Computed properties of Cs3At2IBr3Cl3 (Cm)

Cs3At2IBr3Cl3 was derived from FrIBrCl (R3m; itself a constructed crystal) by replacing 66.7% of the I by At in an ordered pattern, then replacing Fr by Cs.

How was it computed?
Our DFT code relaxed the cell in r2SCAN, with our DFT code's soft PAW datasets, plane waves to 620 eV, Gaussian smearing of 0.02 eV. That geometry also served for the hybrid HSE06 (VASP).

Computing times, on virtual CPUs of a shared AMD EPYC server
Method | k-points | One run
r2SCAN (our DFT code) | 4×3×4 | 2.6 min on 2 CPUs
r2SCAN+D3(BJ)-ATM (our DFT code) | 4×3×4 | 3.1 min on 2 CPUs
TASK (VASP) | 4×3×4 | not given
M11 (VASP) | 2×2×2 | not given
HSE06 (VASP) | 2×2×2 | not given
One run is the wall time to compute the 12-atom cell from scratch, at fixed geometry with those k-points, plus any analysis of its bands, orbitals and charges, which differs between methods.

Spin-orbit coupling is left out of the properties listed below, though the crystal holds I. The formation energy's elemental references include the Br2 molecule and the I2 molecule. Spin-orbit coupling splits the 6p bands of At by 2 eV or more, so the gaps, masses and densities of states of a method without it are rough.

Where are the atoms?
The crystal is monoclinic (Cm). Its primitive cell in extended XYZ format, in Å:
12
Lattice="-3.257 5.6413 0 6.517 3.7626 -4.3037 0.0006 -3.7605 -8.6048" pbc="T T T"
Cl 3.263 5.645 -9.247
Cl 3.253 1.878 -4.941
Cl 0.003 0.002 -9.189
Br 3.263 5.645 -3.831
Br 0.002 3.762 -8.129
Br -0.003 -0.002 -3.904
At 3.274 5.651 -6.597
At 3.245 1.874 -2.291
I 0 0 -6.602
Cs -3.241 1.889 -8.599
Cs 3.249 1.876 -8.63
Cs -0.004 3.759 -4.365

What does the calculation predict?
Property | Method and value
Band gap (eV) | r2SCAN gives 2.20, HSE06 gives 2.94
Formation energy (eV/atom) | r2SCAN gives −1.373
Volume per atom (Å³) | r2SCAN gives 39.54
Mean static permittivity | r2SCAN gives 8.2

In r2SCAN the gap is nearly direct; the valence edge is mainly At p and Br p. M11 typically makes a semiconductor's gap 4.2 eV too wide. The hybrid M11 in the program VASP disagrees on the band gap, giving 7.64 eV.

What is known of its stability?
At 0 K, r2SCAN finds no imaginary vibration at the zone centre.